Relaxed surfaces of Pt4InSn (Pmc21)

Miller indices refer to the conventional cell with roughly a = 4.1 Å, b = 8.5 Å, c = 5.8 Å. A slab's termination, or an adsorbate's site, needn't be the most stable one. Unless it was free, the lattice is the bulk crystal's, which may come from another functional.

A (102) slab (10 In, 40 Pt and 10 Sn atoms), relaxed in r2SCAN with the first 12 atoms held:
60
Lattice="8.5232 0 0 0 10.066 0 0 0 24.2559" pbc="T T F"
In 3.006 3.788 11.904
In 5.517 8.821 11.904
Pt 4.066 1.211 11.99
Pt 4.457 6.244 11.99
Pt 5.761 3.676 12.063
Pt 2.763 8.709 12.063
Pt 7.113 1.083 12.171
Pt 1.41 6.116 12.171
Pt 0.304 3.482 12.339
Pt 8.22 8.515 12.339
Sn 1.332 0.956 12.352
Sn 7.191 5.989 12.352
In 5.472 2.068 7.003
In 3.051 7.101 7.003
Sn 1.259 4.073 7.402
Pt 4.079 4.516 7.39
Sn 7.264 9.106 7.402
Pt 4.444 9.549 7.39
Pt 2.754 1.813 7.457
Pt 7.003 4.329 7.55
Pt 5.769 6.846 7.457
Pt 1.521 9.362 7.55
Pt 8.202 1.597 7.684
Pt 0.322 6.63 7.684
In 3.048 0.345 9.638
Pt 4.394 2.808 9.649
In 5.476 5.378 9.638
Pt 4.129 7.841 9.649
Pt 5.876 0.262 9.652
Pt 2.647 5.295 9.652
Pt 1.364 2.764 9.802
Pt 7.159 7.796 9.802
Sn 7.149 2.613 9.915
Sn 1.375 7.646 9.915
Pt 0.313 0.092 10.048
Pt 8.21 5.125 10.048
In 5.547 2.093 14.309
Pt 4.075 4.567 14.34
In 2.976 7.126 14.309
Pt 4.448 9.599 14.34
Pt 2.804 1.949 14.443
Pt 5.719 6.982 14.443
Pt 7.032 4.449 14.509
Pt 1.491 9.482 14.509
Pt 8.252 1.829 14.679
Sn 1.321 4.331 14.667
Pt 0.272 6.862 14.679
Sn 7.203 9.364 14.667
Pt 4.516 2.956 16.656
Pt 4.008 7.989 16.656
Pt 5.809 0.296 16.778
Pt 1.452 2.798 16.792
Pt 2.714 5.329 16.778
Pt 7.072 7.831 16.792
Pt 0.272 0.07 16.897
In 3.041 0.523 16.866
Pt 8.252 5.103 16.897
In 5.482 5.556 16.866
Sn 7.254 2.55 17.212
Sn 1.269 7.583 17.212

A (130) slab (10 In, 40 Pt and 10 Sn atoms), relaxed in r2SCAN:
60
Lattice="5.7844 0 0 0 15.0114 0 0 0 24.1948" pbc="T T F"
Sn 1.318 2.457 7.236
In 2.111 9.893 7.17
In 5.085 5.174 7.324
Sn 4.18 12.711 7.329
Pt 2.701 14.959 7.442
Pt 4.109 2.567 7.537
Pt 2.324 4.994 7.465
Pt 0.746 7.503 7.501
Pt 1.09 12.499 7.519
Pt 3.651 7.641 7.63
Pt 5.115 10.115 7.591
Pt 5.598 0.179 7.651
Pt 2.836 11.439 9.463
Pt 0.738 3.992 9.613
Pt 2.362 1.614 9.706
In 2.147 6.54 9.663
Sn 1.295 14.105 9.67
Pt 5.226 6.616 9.845
Pt 1.046 9.192 9.823
Pt 4 14.1 9.846
In 5.098 1.686 9.916
Pt 3.695 4.228 9.885
Sn 4.132 9.126 9.851
Pt 5.647 11.809 10.019
In 2.159 3.157 11.93
Pt 2.678 8.067 11.886
Pt 0.824 0.602 11.955
Sn 1.264 10.698 12.045
Pt 2.322 13.169 12.008
Pt 1.061 5.723 12.115
Sn 4.156 5.762 12.15
Pt 3.953 10.737 12.08
Pt 3.716 0.847 12.239
Pt 5.214 3.291 12.187
Pt 5.57 8.393 12.309
In 5.051 13.303 12.265
Pt 2.755 4.651 14.176
Pt 1.108 2.36 14.349
Sn 1.24 7.334 14.343
Pt 2.333 9.844 14.35
Pt 0.803 12.232 14.309
In 2.206 14.774 14.279
Pt 3.939 7.268 14.372
Sn 4.187 2.355 14.525
In 5.039 9.92 14.532
Pt 5.254 14.846 14.489
Pt 3.631 12.468 14.582
Pt 5.728 5.021 14.732
Pt 2.706 1.27 16.544
Pt 2.223 6.345 16.604
Pt 0.758 8.819 16.565
Pt 3.983 3.961 16.676
Pt 3.638 8.957 16.694
Pt 5.216 11.466 16.729
Pt 1.217 13.893 16.658
Pt 5.593 1.502 16.753
Sn 1.288 3.749 16.866
In 2.192 11.286 16.871
In 5.003 6.567 17.025
Sn 4.21 14.003 16.958

A (001) slab (4 In, 16 Pt and 4 Sn atoms), relaxed in r2SCAN with the first 10 atoms held:
24
Lattice="4.119 0 0 0 8.5232 0 0 0 24.8895" pbc="T T F"
Pt 2.059 1.41 10.284
Sn 2.059 7.191 10.505
In 0 3.006 11.403
Pt 0 5.761 11.597
Pt 0 0.304 11.935
Pt 2.059 4.066 12.954
Pt 2.059 7.113 13.176
Sn 2.059 1.332 13.397
In 0 5.517 14.295
Pt 0 2.763 14.489
In 0 5.631 7.236
Sn 2.059 1.34 7.538
Pt 2.059 4.044 7.481
Pt 2.059 7.173 7.769
Pt 0 2.76 8.722
Pt 0 8.443 9.094
Pt 2.059 4.415 10.154
Pt 0 8.304 14.65
Pt 2.059 4.14 15.843
Pt 2.059 1.287 16.06
Pt 0 5.502 17.068
Pt 0 0 17.325
In 0 2.767 17.274
Sn 2.059 6.994 17.642

A (010) slab (4 In, 16 Pt and 4 Sn atoms), relaxed in r2SCAN with the first 11 atoms held:
24
Lattice="4.119 0 0 0 5.7844 0 0 0 30.0342" pbc="T T F"
Pt 2.059 1.048 11.52
Sn 2.059 4.161 11.598
Pt 0 2.699 12.627
Pt 0 5.591 13.234
Sn 2.059 1.269 14.263
Pt 2.059 3.94 14.341
Pt 0 2.361 15.693
In 0 5.06 15.937
Pt 2.059 0.826 16.997
Pt 2.059 3.718 17.388
In 0 2.167 18.447
In 0 5.224 7.321
Pt 0 2.439 7.427
Pt 2.059 0.843 8.505
Pt 2.059 3.79 8.711
In 0 2.149 9.992
Pt 0 5.174 10.174
Pt 0 5.252 18.728
Pt 2.059 1.101 19.997
Sn 2.059 4.128 20.068
Pt 0 2.586 21.329
Pt 0 5.521 21.756
Pt 2.059 3.881 22.638
Sn 2.059 1.156 22.791
